Relaxed structures: Fm-3m Na2S(110) on F-43m InSb(110)

1 cell of Na2S(110) on 1 of InSb(110), with [1-10] along [1-10]; the film is strained by +0.8% and +0.8% in the plane and −0.4% along its normal. The learned potential PET-MAD placed the film on the substrate, for up to three pairs of terminations. DFT then relaxed up to 6 Å on each side of the interface, with the rest of the substrate held and the rest of the film rigid, and the same atoms of each slab alone.

The interface (10 In, 16 Na, 8 S and 10 Sb atoms), relaxed in r2SCAN+rVV10:
44
Lattice="4.6157 0 0 0 6.5275 0 0 0 53.76" pbc="T T F"
Sb 0 5.098 7.24
In 2.305 3.734 8.057
In 0.006 6.472 9.741
Sb 2.314 1.583 9.835
In 2.308 3.264 12.11
Sb 0 4.896 12.11
In 0 0 14.418
Sb 2.308 1.632 14.418
In 2.308 3.264 16.725
Sb 0 4.896 16.725
In 0 0 19.033
Sb 2.308 1.632 19.033
In 2.308 3.264 21.341
Sb 0 4.896 21.341
In 0 0 23.649
Sb 2.308 1.632 23.649
In 2.303 3.294 25.898
Sb 4.611 4.912 25.991
In 4.613 0.17 28.201
Sb 2.305 1.8 28.251
Na 2.301 3.972 30.388
S 4.61 5.638 30.651
Na 2.302 0.596 30.924
Na 4.609 4.036 32.897
Na 4.609 0.845 32.974
S 2.301 2.438 32.955
Na 2.302 0.797 35.214
Na 2.302 4.061 35.214
S 4.609 5.693 35.214
Na 4.609 0.797 37.494
S 2.302 2.429 37.494
Na 4.609 4.061 37.494
Na 2.302 0.797 39.775
Na 2.302 4.061 39.775
S 4.609 5.693 39.775
Na 4.609 0.797 42.055
S 2.302 2.429 42.055
Na 4.609 4.061 42.055
Na 2.301 0.801 44.317
Na 2.302 4.059 44.318
S 4.609 5.694 44.398
S 2.307 2.43 46.536
Na 4.613 0.937 46.563
Na 4.613 3.918 46.561

The strained slab of Fm-3m Na2S(110) alone (16 Na and 8 S atoms), relaxed in r2SCAN+rVV10:
24
Lattice="4.6157 0 0 0 6.5275 0 0 0 30.24" pbc="T T F"
Na 2.306 0.653 7.195
Na 2.305 4.199 7.191
S 4.614 5.693 7.219
Na 4.611 0.795 9.437
S 2.302 2.431 9.358
Na 4.61 4.064 9.438
Na 2.301 0.797 11.7
Na 2.301 4.061 11.7
S 4.609 5.693 11.7
Na 4.609 0.797 13.98
S 2.301 2.429 13.98
Na 4.609 4.061 13.98
Na 2.301 0.797 16.261
Na 2.301 4.061 16.261
S 4.609 5.693 16.261
Na 4.609 0.797 18.541
S 2.301 2.429 18.541
Na 4.609 4.061 18.541
Na 2.301 0.801 20.803
Na 2.302 4.059 20.804
S 4.609 5.695 20.884
Na 4.612 0.937 23.05
S 2.306 2.43 23.023
Na 4.613 3.918 23.047
